Relaxed structures: amorphous Sn38In35Ga27 oxide

A learned potential made each cell by melting and quenching, and DFT then relaxed it at 0 K.

A cell of the glass, with its volume free (Ga10In12O61Sn14), relaxed in r2SCAN+rVV10:
97
Lattice="10.6548 0 0 0 10.6548 0 0 0 10.6548" pbc="T T T"
O 7.392 3.939 0.053
O 1.272 4.355 0.107
Sn 4.276 0.203 0.28
In 8.004 0.295 0.594
O 6.143 10.055 0.571
In 0.777 0.774 0.661
Ga 9.02 3.216 0.664
O 2.469 6.585 0.835
O 9.419 5.027 0.852
O 5.038 1.899 1.177
Sn 0.545 5.875 1.225
In 7.363 5.697 1.444
In 9.669 8.633 1.423
O 1.361 9.435 1.503
O 9.724 0.025 1.779
O 8.252 2.066 1.871
O 3.898 9.731 1.987
In 3.992 5.725 2.083
O 5.718 6.902 2.109
Sn 5.713 8.866 2.152
O 0.6 2.126 2.354
O 10.652 7.317 2.541
O 7.733 8.801 2.528
O 3.432 3.782 2.729
O 6.148 4.182 2.673
Ga 4.986 2.692 2.86
O 0.938 5.044 3.046
Ga 1.659 3.377 3.213
Sn 2.236 8.974 3.237
O 8.325 5.883 3.286
Sn 9.558 1.375 3.364
O 3.561 7.406 3.467
O 5.637 9.52 4.045
O 8.05 0.341 4.349
O 5.319 1.651 4.301
O 8.93 3.124 4.343
In 10.21 6.335 4.331
Ga 7.572 9.148 4.347
O 2.783 10.614 4.28
Sn 7.183 4.677 4.354
O 0.124 0.178 4.453
O 1.143 8.182 4.785
O 1.712 2.758 4.969
O 5.359 5.299 5.11
Sn 4.63 7.172 5.188
O 9.056 8.154 5.201
Sn 4.543 0.038 5.313
O 6.603 7.723 5.307
Ga 1.62 0.969 5.462
Ga 7.298 1.551 5.559
O 6.81 3.318 5.818
O 0.187 4.937 5.773
O 8.275 5.481 5.944
O 3.031 6.226 6.042
Sn 10.563 9.261 6.03
O 3.876 8.733 6.228
Sn 9.32 3.759 6.329
O 6.217 0.323 6.431
In 2.108 4.366 6.368
O 3.248 0.86 6.641
O 8.927 1.822 6.697
O 0.755 0.158 6.909
Ga 5.522 4.323 6.871
Sn 7.698 7.493 6.938
O 3.875 3.505 7.061
Ga 2.474 7.628 7.104
O 0.788 8.119 7.545
O 9.033 9.386 7.516
O 6.199 6.069 7.675
O 1.158 2.421 8.027
O 6.398 8.599 8.118
In 9.995 0.868 8.332
Sn 3.139 1.895 8.336
O 1.495 5.057 8.284
O 8.919 6.787 8.319
O 6.427 3.667 8.39
O 9.365 4.084 8.377
In 6.613 10.578 8.404
O 3.252 7.014 8.757
Sn 7.715 5.167 8.979
Ga 9.78 8.403 9.077
O 4.977 1.11 9.158
Ga 0.421 3.738 9.166
O 8.049 1.022 9.32
In 5.29 7.375 9.393
O 0.306 10.014 9.647
O 3.479 3.321 9.678
Sn 2.85 5.246 9.76
O 3.992 9.049 10.021
O 2.534 0.85 10.184
O 10.239 2.278 10.245
In 5.489 3.186 10.197
In 1.979 8.548 10.222
O 7.065 6.593 10.268
O 0.189 7.397 10.411
O 8.561 9.012 10.413
O 4.682 5.361 10.652

A cell of the glass, with its volume free (Ga10In14O64Sn14), relaxed in r2SCAN+rVV10:
102
Lattice="10.8774 0 0 0 10.8774 0 0 0 10.8774" pbc="T T T"
O 5.425 2.281 0.063
O 1.056 8.943 0.062
In 6.774 4.024 0.329
O 4.852 4.974 0.388
O 0.46 6.416 0.571
O 10.634 0.713 0.706
Sn 1.586 4.719 0.693
O 7.79 0.217 0.753
Sn 5.563 6.85 0.798
O 2.695 2.879 0.926
O 3 0.288 1.016
O 6.397 8.698 0.969
Ga 8.098 9.273 0.97
In 4.557 9.83 1.498
O 0.266 3.519 1.58
O 3.946 7.792 1.703
In 0.13 7.981 1.845
Sn 9.038 1.219 1.946
In 1.405 1.443 1.975
O 8.471 3.08 2.148
O 2.707 5.288 2.201
O 6.091 3.914 2.369
O 9.327 9.11 2.403
In 4.061 3.508 2.454
O 6.172 6.749 2.825
Sn 9.841 4.276 2.891
O 10.607 6.104 3.042
Ga 3.064 6.812 3.138
O 10.565 1.065 3.228
O 1.724 8.214 3.175
O 7.932 0.34 3.503
O 5.22 9.811 3.494
O 4.916 1.691 3.64
O 2.17 0.386 3.665
O 2.445 2.982 3.985
Sn 6.308 5.045 3.967
O 8.312 5.027 4.096
Ga 5.82 8.07 4.141
Ga 6.18 0.459 4.24
O 4.295 4.98 4.179
Ga 8.917 9.662 4.166
Sn 2.77 9.53 4.354
O 3.929 7.824 4.633
Ga 3.403 1.483 4.744
O 10.314 3.436 4.658
Ga 0.123 6.472 4.793
O 7.396 8.825 4.876
O 1.928 6.082 4.982
O 10.09 8.073 4.993
In 10.682 1.42 5.26
O 6.275 6.515 5.425
Sn 2.912 4.311 5.515
O 9.725 10.446 5.724
O 3.722 10.727 5.673
O 6.63 3.911 5.807
Sn 8.695 3.901 5.855
O 1.621 9.029 5.944
In 8.23 7.236 6.02
O 6.511 0.59 6.058
O 9.827 5.717 6.079
O 3.79 2.636 6.254
O 9.098 2.045 6.588
In 2.891 7.282 6.613
Ga 10.718 9.004 6.637
O 1.305 1.156 6.665
O 1.4 4.02 6.856
O 4.019 5.537 7.015
Ga 6.003 5.312 7.064
In 5.499 2.071 7.333
In 8.019 10.539 7.324
O 9.074 8.545 7.466
In 2.555 10.485 7.49
O 1.146 6.841 7.686
O 7.211 6.555 7.775
O 8.702 4.24 7.87
In 10.739 5.106 7.926
O 3.55 8.731 7.899
Sn 1.619 2.478 8.141
O 4.185 0.708 8.404
O 5.743 4.014 8.407
O 0.669 9.335 8.369
O 7.108 1.281 8.53
Sn 8.977 2.414 8.697
O 9.582 0.47 8.754
O 7.093 9.223 8.824
O 10.873 3.221 9.059
In 5.105 9.114 9.105
O 3.161 3.094 9.197
O 9.953 6.516 9.228
In 4.097 5.08 9.272
Sn 8.19 7.482 9.274
O 1.711 0.788 9.398
Sn 0.885 7.375 9.635
O 2.084 5.537 9.785
O 4.814 7.172 9.8
Sn 0.044 10.461 9.953
Sn 3.665 1.417 10.325
Ga 6.711 1.065 10.365
O 8.113 2.624 10.486
O 9.266 8.784 10.518
O 5.194 10.652 10.541
O 7.385 6.211 10.827

A cell of the glass, with its volume free (Ga10In12O61Sn14), relaxed in r2SCAN+rVV10:
97
Lattice="10.6139 0 0 0 10.6139 0 0 0 10.6139" pbc="T T T"
O 1.365 0.669 0.087
O 0.073 3.38 0.133
In 8.016 7.633 0.313
O 5.726 2.482 0.353
O 0.038 6.255 0.415
O 7.261 10.457 0.62
O 3.01 3.017 0.729
O 1.953 8.533 0.662
O 4.004 0.398 0.91
Sn 6.66 4.236 0.901
O 8.326 5.628 0.98
In 9.233 2.077 1.067
O 6.063 7.631 1.115
In 0.247 9.572 1.194
In 3.087 4.876 1.541
Sn 5.913 0.902 1.654
Ga 3.089 1.652 1.948
O 5.268 5.102 2.019
O 9.499 0.282 2.17
O 7.437 2.629 2.169
O 9.005 8.044 2.183
Sn 9.925 6.157 2.44
O 3.112 6.717 2.647
O 0.99 4.959 2.711
Sn 5.061 7.13 2.731
Ga 8.281 9.637 2.926
O 4.673 1.788 3.022
O 10.021 2.831 3.039
O 1.104 9.63 3.135
O 1.787 1.573 3.183
O 6.66 10.416 3.254
O 8.445 5.18 3.448
O 4.562 8.923 3.612
O 3.09 4.183 3.738
Sn 8.255 3.168 3.956
Sn 1.212 3.295 3.987
O 0.382 7.012 4
In 10.548 0.501 4.129
Ga 2.084 5.989 4.125
In 2.566 8.974 4.381
O 5.826 6.484 4.459
O 9.119 9.626 4.559
In 4.706 3.081 4.738
Ga 5.503 10.115 4.816
O 6.63 3.886 4.887
O 8.662 1.622 5.123
Ga 7.492 5.637 5.067
Ga 10.107 8.175 5.115
O 8.339 7.302 5.248
O 2.965 7.134 5.325
O 0.594 1.997 5.47
O 5.712 1.231 5.586
O 1.244 4.804 5.567
O 9.119 4.439 5.831
O 0.861 9.481 5.81
O 3.72 10.054 5.869
O 3.081 2.591 5.986
Sn 4.786 6.716 6.156
O 6.127 8.811 6.208
O 4.245 4.834 6.402
Ga 9.603 2.548 6.474
In 2.362 0.821 6.671
O 6.824 5.975 6.957
O 10.107 7.456 6.995
Ga 6.515 1.694 7.145
Sn 2.532 4.188 7.133
Sn 10.364 5.42 7.074
Sn 7.859 7.97 7.093
O 8.035 2.664 7.529
Ga 0.252 9.395 7.626
O 8.964 9.675 7.577
O 0.659 0.669 7.835
O 0.083 3.393 7.755
In 4.883 9.561 7.838
O 4.364 7.468 7.877
O 5.559 3.058 8.078
O 1.476 5.688 8.087
O 6.512 0.271 8.325
Sn 7.178 4.341 8.346
O 3.551 0.535 8.546
O 8.979 5.471 8.608
O 2.436 2.958 8.704
O 1.651 8.818 8.682
O 7.167 8.172 9.005
Sn 0.634 2.06 9.31
Sn 8.135 10.298 9.392
In 4.209 2.35 9.601
O 9.404 1.184 9.789
O 6.147 5.302 9.798
In 1.606 7.006 9.799
In 4.998 7.041 9.867
O 4.543 9.046 9.855
Sn 2.813 9.95 10.13
O 8.063 3.545 10.193
Ga 9.574 4.824 10.288
O 9.487 8.988 10.254
O 3.29 5.953 10.373

A cell of the glass, with its volume free (Ga10In14O64Sn14), relaxed in r2SCAN+rVV10:
102
Lattice="10.9497 0 0 0 10.9497 0 0 0 10.9497" pbc="T T T"
O 9.364 1.209 0.049
In 2.991 1.283 0.085
Sn 8.29 10.44 0.145
O 6.603 9.266 0.166
Sn 10.208 3.833 0.391
O 7.051 6.376 0.407
O 1.393 0.215 0.769
O 4.865 0.926 0.813
O 3.714 9.246 0.799
Ga 10.754 0.899 1.196
O 0.961 7.224 1.225
In 1.655 9.161 1.179
O 5.484 4.217 1.348
Sn 6.356 2.221 1.372
O 8.047 3.487 1.379
In 3.323 4.186 1.517
O 9.899 5.372 1.633
Sn 5.388 10.078 1.564
O 9.918 10.207 1.619
O 7.173 0.348 1.673
O 10.773 2.583 2.032
In 5.76 6.354 2.039
O 2.762 2.191 2.244
O 3.724 6.27 2.239
O 6.047 8.509 2.827
Sn 0.212 6.342 2.856
O 1.794 4.761 2.961
In 8.56 4.621 3.062
O 5.397 2.14 3.238
O 1.181 9.47 3.195
Ga 10.192 9.521 3.318
O 7.332 6.192 3.394
O 9.737 7.688 3.426
O 4.386 10.471 3.372
Sn 0.588 3.277 3.781
Sn 3.559 1.295 3.852
Ga 7.819 7.922 3.88
O 8.357 9.722 3.986
O 10.391 4.865 4.142
Sn 3.213 6.053 4.215
O 7.718 3.193 4.263
O 4.924 5.008 4.338
O 1.402 7.021 4.38
Ga 5.234 9.096 4.443
O 2.059 2.452 4.792
Sn 5.819 3.313 4.804
O 3.686 8.043 4.841
O 10.423 2.246 5.145
Sn 1.778 8.99 5.068
O 10.733 10.355 5.072
O 6.63 7.807 5.386
O 2.513 10.875 5.486
O 4.346 2.168 5.624
Ga 8.957 10.39 5.595
O 2.497 5.085 5.862
O 5.478 10.047 6.045
In 8.69 2.959 6.101
O 7.96 0.886 6.178
In 0.678 0.994 6.306
Ga 2.96 3.321 6.359
O 8.847 5.16 6.353
In 6.945 6.016 6.483
O 6.493 3.803 6.634
O 0.82 8.327 6.713
O 4.963 6.551 7.032
Ga 5.093 8.404 6.995
In 1.205 6.327 7.071
O 8.638 9.347 7.066
In 3.656 0.264 7.353
O 2.108 2.036 7.466
O 3.448 9.039 7.545
Sn 7.044 10.658 7.595
O 0.351 4.507 7.65
O 5.521 0.995 7.93
O 3.813 3.895 7.994
O 10.67 0.227 8.055
O 8.992 2.966 8.13
Sn 9.427 5.165 8.282
O 7.834 6.59 8.35
O 6.207 8.999 8.398
In 10.33 9.016 8.39
In 5.789 2.915 8.51
Sn 4.316 5.755 8.745
O 10.629 6.85 8.745
O 2.372 6.165 8.904
Ga 9.658 1.494 9.089
In 1.687 3.667 9.097
O 8.042 0.345 9.19
O 5.99 4.858 9.262
O 3.183 0.087 9.371
In 3.444 8.97 9.638
Sn 7.031 7.724 9.821
O 4.846 7.329 9.871
O 0.148 2.524 10.009
O 1.343 8.596 9.994
O 8.877 4.695 10.128
O 8.915 8.788 10.051
Ga 0.923 6.75 10.261
O 6.673 2.661 10.376
O 3.142 3.309 10.587
O 0.861 4.935 10.698
Ga 7.068 4.523 10.811

A cell of the glass, with its volume free (Ga10In12O61Sn14), relaxed in r2SCAN+rVV10:
97
Lattice="10.6159 0 0 0 10.6159 0 0 0 10.6159" pbc="T T T"
Sn 0.353 4.362 0.148
O 9.6 7.962 0.083
In 3.476 2.471 0.205
Sn 8.789 1.831 0.403
O 3.785 4.748 0.409
Sn 8.108 6.492 0.484
O 1.794 8.169 0.52
O 5.56 2.598 0.649
O 1.556 2.869 0.799
O 6.89 8.05 1.042
Sn 3.361 9.415 1.093
Sn 5.599 4.565 1.2
O 10.203 0.789 1.444
O 1.01 5.732 1.441
O 9.725 3.372 1.485
O 5.422 10.136 1.48
O 7.462 4.987 1.829
Sn 0.292 7.835 1.818
Ga 5.629 1.321 2.09
O 7.583 1.511 2.054
O 3.643 1.653 2.176
Ga 0.543 2.348 2.229
O 9.232 6.761 2.233
O 4.164 7.755 2.162
O 2.358 9.614 2.79
Sn 6.008 8.48 2.87
O 4.803 4.316 3.049
Sn 8.943 0.405 3.059
Ga 1.174 5.352 3.253
O 10.233 9.332 3.257
O 7.703 9.463 3.435
O 1.371 7.171 3.493
O 1.887 3.667 3.639
Sn 8.405 5.567 3.645
O 6.662 6.79 3.722
Ga 3.095 8.043 3.833
O 0.097 1.619 3.856
Sn 3.713 2.752 3.872
O 5.475 1.599 3.951
O 10.196 4.63 3.973
O 4.741 9.106 4.331
In 1.269 10.543 4.277
O 7.285 4.387 4.828
In 5.395 5.464 4.755
Ga 8.916 8.73 4.751
O 8.373 1.104 4.869
O 3.609 6.566 4.924
O 2.767 1.336 5.013
O 9.15 6.915 5.041
In 6.779 2.428 5.333
In 0.458 3.39 5.453
O 2.289 9.092 5.459
O 4.512 3.586 5.653
In 4.163 10.566 5.705
O 10.245 9.897 5.799
O 7.523 8.763 6.056
Ga 9.215 0.89 6.514
O 1.93 4.555 6.519
O 5.875 0.845 6.641
O 5.859 6.362 6.708
O 0.209 1.79 6.764
In 8.017 6.9 6.812
In 3.963 7.335 6.804
O 9.965 4.649 6.923
O 8.028 2.511 7.104
Sn 1.039 9.157 7.14
O 4.786 9.165 7.3
Ga 6.649 9.7 7.382
Sn 3.556 3.934 7.452
O 2.565 10.559 7.641
In 0.704 6.007 7.651
O 9.971 7.807 7.725
O 2.084 7.583 7.779
O 8.293 0.028 7.869
O 7.685 5.376 8.08
O 5.388 3.6 8.256
Sn 8.882 3.843 8.388
O 3.966 5.781 8.351
In 6.429 1.818 8.497
Ga 5.882 5.425 8.478
In 1.22 1.399 8.605
O 2.882 2.601 8.758
O 0.274 10.144 8.786
O 7.249 8.461 8.9
Ga 3.881 9.975 8.882
Sn 9.155 9.229 9.186
O 5.636 0.062 9.266
O 1.489 5.271 9.402
O 10.283 2.669 9.462
O 7.681 2.886 9.769
O 9.338 5.245 9.984
O 4.157 8.453 10.009
O 6.294 5.777 10.289
In 2.988 6.54 10.256
O 3.032 0.317 10.365
Ga 6.499 9.475 10.492
O 8.164 10.516 10.509

A cell of the glass, with its volume free (Ga10In14O64Sn14), relaxed in r2SCAN+rVV10:
102
Lattice="10.8993 0 0 0 10.8993 0 0 0 10.8993" pbc="T T T"
O 1.528 0.82 0.082
O 7.829 6.198 0.078
In 3.408 1.766 0.182
O 10.631 6.716 0.174
O 8.208 3.391 0.31
O 4.414 5.932 0.303
O 8.422 9.101 0.302
O 6.686 0.95 0.512
O 5.884 8.246 0.604
Sn 1.928 9.968 1.101
O 9.271 0.686 1.17
O 5.249 3.032 1.282
O 3.159 8.364 1.317
O 0.073 9.076 1.444
Sn 3.571 4.537 1.47
O 3.789 0.221 1.62
Sn 9.216 2.578 1.824
In 7.213 6.753 1.933
O 2.546 2.81 2.026
O 9.973 4.492 1.955
In 0.162 7.014 2.22
O 1.941 5.608 2.267
In 5.018 9.344 2.321
In 8.837 9.664 2.33
In 6.192 1.373 2.556
O 9.016 7.539 2.831
O 6.811 10.292 2.822
O 7.394 4.82 3.025
O 1.544 10.743 2.956
O 10.748 2.137 3.078
In 0.889 3.987 3.141
O 4.309 5.161 3.307
O 5.903 7.572 3.327
O 8.085 2.069 3.435
Sn 2.72 1.393 3.504
In 3.415 6.994 3.905
O 1.239 7.648 3.934
O 3.684 9.054 3.943
O 4.672 1.348 4.01
Ga 5.904 4.718 4.11
O 9.539 10.316 4.215
Ga 9.633 1.254 4.284
O 10.748 5.263 4.511
O 2.11 3.074 4.615
In 8.723 5.158 4.716
In 1.867 9.568 4.802
Ga 6.312 7.679 5.155
O 6.845 5.885 5.325
O 2.121 0.607 5.364
O 5.363 3.671 5.534
Sn 0.532 6.788 5.697
O 2.462 6.129 5.764
O 4.669 7.316 5.768
O 10.313 1.842 5.863
O 9.313 7.085 5.896
O 7.291 9.057 5.858
Sn 9.316 9.204 5.912
In 5.034 1.555 6.075
In 3.246 4.157 6.061
O 0.34 8.869 6.076
O 7.117 1.354 6.37
O 8.343 3.898 6.526
Sn 1.362 1.879 6.755
O 3.383 2.304 7.041
O 1.334 3.885 7.138
O 2.639 8.707 7.128
Ga 7.017 10.485 7.113
O 5.13 10.636 7.177
O 8.922 10.677 7.188
Sn 8.847 2.048 7.313
In 6.521 4.783 7.254
Sn 3.634 7.042 7.444
O 4.43 5.151 7.544
O 0.249 6.464 7.633
Ga 9.185 6.526 7.838
O 7.307 6.58 7.917
O 1.584 0.405 8.183
O 10.619 2.195 8.363
Ga 2.286 9.656 8.617
Sn 0.825 4.864 8.791
O 9.536 4.977 8.837
O 9.155 8.109 8.813
O 2.545 6.004 8.978
O 4.869 7.424 9.04
Ga 5.071 10.728 9.04
O 7.831 1.717 9.094
O 6.834 9.97 9.068
O 5.983 4.244 9.29
Ga 0.387 0.948 9.534
Ga 4.199 5.013 9.49
O 4.866 1.57 9.576
In 7.054 7.758 9.663
O 10.016 10.559 9.69
O 3.743 9.773 9.827
O 1.343 9.001 10.062
Sn 8.181 0.086 10.371
Sn 6.422 2.699 10.404
Sn 10.299 8.602 10.368
O 3.193 3.75 10.468
O 0.374 4.023 10.525
Ga 4.197 7.817 10.754
Sn 9.483 5.017 10.852
